Relaxed point defects in LaNbO4 (C2/c)

Each is one defect in a periodic cell, named by the atoms that it adds and removes. Nearby atoms may have rearranged, and its site needn't be the most stable one. Unless it was free, the lattice is the bulk crystal's, which may come from another functional.

One O vacancy (La10Nb10O39), relaxed in r2SCAN:
59
Lattice="-3.2113 -5.7813 7.8626 -3.2113 5.7813 7.8626 -7.645 5.7813 -3.8873" pbc="T T T"
O -6.793 5.375 -2.638
O -5.058 3.385 -1.359
Nb -6.485 4.501 -0.984
O -8.56 6.164 -0.671
O -7.918 3.381 -0.628
O -3.109 2.342 0.586
O -6.224 5.387 0.682
Nb -4.52 1.204 0.958
Nb -8.221 6.999 0.999
O -5.932 2.354 1.299
O -9.634 8.128 1.381
O -8.5 3.383 2.619
O -4.251 0.38 2.658
O -7.923 6.137 2.675
La -2.564 -1.509 2.938
La -6.199 4.272 2.916
Nb -9.925 4.505 2.973
La -9.954 10.06 2.981
O -8.244 0.361 3.253
O -3.95 3.418 3.254
O -6.54 2.355 4.547
O -5.944 -0.414 4.625
O -9.709 5.397 4.647
O -10.249 8.124 4.576
Nb -7.959 1.227 4.924
La -4.271 1.488 4.897
La -7.954 7.248 4.893
O -6.245 5.376 5.147
O -2.616 -0.407 5.21
O -9.387 2.355 5.274
O -4.589 3.397 6.523
O -7.669 0.364 6.595
O -11.499 6.115 6.649
La -5.98 -1.538 6.838
La -9.712 4.278 6.875
Nb -6 4.549 6.856
O -8.005 6.14 7.126
O -3.709 -2.391 7.218
O -4.439 0.384 7.18
O -7.415 3.398 7.201
O -10.022 2.358 8.475
O -5.751 5.368 8.562
La -4.046 -4.302 8.84
Nb -4.039 1.208 8.84
La -7.745 1.483 8.816
La -11.441 7.256 8.874
O -9.743 5.387 9.111
O -5.477 2.308 9.212
O -4.353 -2.343 10.377
O -8.048 3.401 10.419
Nb -5.741 -1.196 10.831
Nb -9.458 4.54 10.799
O -7.667 0.372 11.02
O -10.868 3.394 11.159
O -6.07 2.391 12.43
O -5.533 -0.318 12.552
Nb -7.438 1.18 12.756
O -8.868 2.325 13.1
O -7.244 0.366 14.481
